Relaxed crystal structures

TlSmMo2O8 (P4/nnc), relaxed in r2SCAN:
{"group": "P4/nnc", "origin": 2, "cell": {"a": 6.256, "c": 9.492}, "sites": [["Tl", "2a", 0.25, 0.25, 0.25], ["Sm", "2b", 0.25, 0.25, 0.75], ["Mo", "4d", 0.25, 0.75, 0], ["O", "16k", 0.0541, 0.636, 0.1116]]}

SmNbO4 (C2/c), relaxed in r2SCAN:
{"group": "I2/a", "cell": {"a": 5.395, "b": 11.2, "c": 5.152, "beta": 93.87}, "sites": [["Sm", "4e", 0.25, 0.6215, 0], ["Nb", "4e", 0.25, 0.1425, 0], ["O", "8f", 0.0949, 0.4585, 0.2551], ["O", "8f", 0.9938, 0.7172, 0.3014]]}

Sm2Ti2O7 (P21), relaxed in r2SCAN:
{"group": "P2_1", "cell": {"a": 7.593, "b": 5.42, "c": 13.092, "beta": 98.43}, "sites": [["Sm", "2a", 0.144, 0, 0.0682], ["Sm", "2a", 0.231, 0.4041, 0.4159], ["Sm", "2a", 0.283, 0.8881, 0.6258], ["Sm", "2a", 0.3519, 0.4262, 0.8835], ["Ti", "2a", 0.0312, 0.406, 0.6208], ["Ti", "2a", 0.0716, 0.9284, 0.8203], ["Ti", "2a", 0.4126, 0.4376, 0.1738], ["Ti", "2a", 0.471, 0.9046, 0.3762], ["O", "2a", 0.0178, 0.0819, 0.6812], ["O", "2a", 0.0491, 0.6695, 0.5219], ["O", "2a", 0.076, 0.2001, 0.906], ["O", "2a", 0.1218, 0.5973, 0.7298], ["O", "2a", 0.1331, 0.7117, 0.9294], ["O", "2a", 0.1736, 0.3289, 0.1922], ["O", "2a", 0.2222, 0.9674, 0.3883], ["O", "2a", 0.2728, 0.3064, 0.5917], ["O", "2a", 0.3271, 0.0045, 0.8058], ["O", "2a", 0.3703, 0.7272, 0.1141], ["O", "2a", 0.4104, 0.2304, 0.0567], ["O", "2a", 0.4291, 0.5789, 0.3203], ["O", "2a", 0.4626, 0.6677, 0.5236], ["O", "2a", 0.4925, 0.5952, 0.7325]]}

Sm2TiO5 (Pnma), relaxed in r2SCAN:
{"group": "Pnam", "cell": {"a": 10.579, "b": 11.399, "c": 3.78}, "sites": [["Sm", "4c", 0.1097, 0.2216, 0.25], ["Sm", "4c", 0.1375, 0.5556, 0.25], ["Ti", "4c", 0.1788, 0.8778, 0.25], ["O", "4c", 0.4922, 0.1043, 0.25], ["O", "4c", 0.2232, 0.0383, 0.25], ["O", "4c", 0.262, 0.7298, 0.25], ["O", "4c", 0.5155, 0.6565, 0.25], ["O", "4c", 0.2647, 0.3804, 0.25]]}

Nd4Sm2O9 (C2/m), relaxed in r2SCAN:
{"group": "C2/m", "cell": {"a": 14.473, "b": 3.654, "c": 8.977, "beta": 100.42}, "sites": [["Nd", "4i", 0.1346, 0.5, 0.4881], ["Nd", "4i", 0.1896, 0.5, 0.1369], ["Sm", "4i", 0.4675, 0.5, 0.1867], ["O", "4i", 0.1269, 0, 0.2822], ["O", "4i", 0.3259, 0.5, 0.0313], ["O", "4i", 0.2938, 0.5, 0.3765], ["O", "4i", 0.4719, 0, 0.3404], ["O", "2b", 0, 0.5, 0]]}

Sm2O3 (P-3m1), relaxed in r2SCAN:
{"group": "P-3m1", "cell": {"a": 3.777, "c": 5.942}, "sites": [["Sm", "2d", "1/3", "2/3", 0.2483], ["O", "2d", "1/3", "2/3", 0.6456], ["O", "1a", 0, 0, 0]]}

LaSmO3 (P-3m1), relaxed in r2SCANh:
{"group": "P-3m1", "cell": {"a": 3.85, "c": 12.064}, "sites": [["Sm", "2d", "1/3", "2/3", 0.8791], ["La", "2d", "1/3", "2/3", 0.3682], ["O", "2d", "1/3", "2/3", 0.0718], ["O", "2d", "1/3", "2/3", 0.5744], ["O", "2c", 0, 0, 0.2413]]}

Sm2O3 (Ia-3), relaxed in r2SCAN:
{"group": "Ia-3", "cell": {"a": 10.934}, "sites": [["Sm", "8a", 0, 0, 0], ["Sm", "24d", 0.2814, 0, 0.25], ["O", "48e", 0.0997, 0.1408, 0.6289]]}
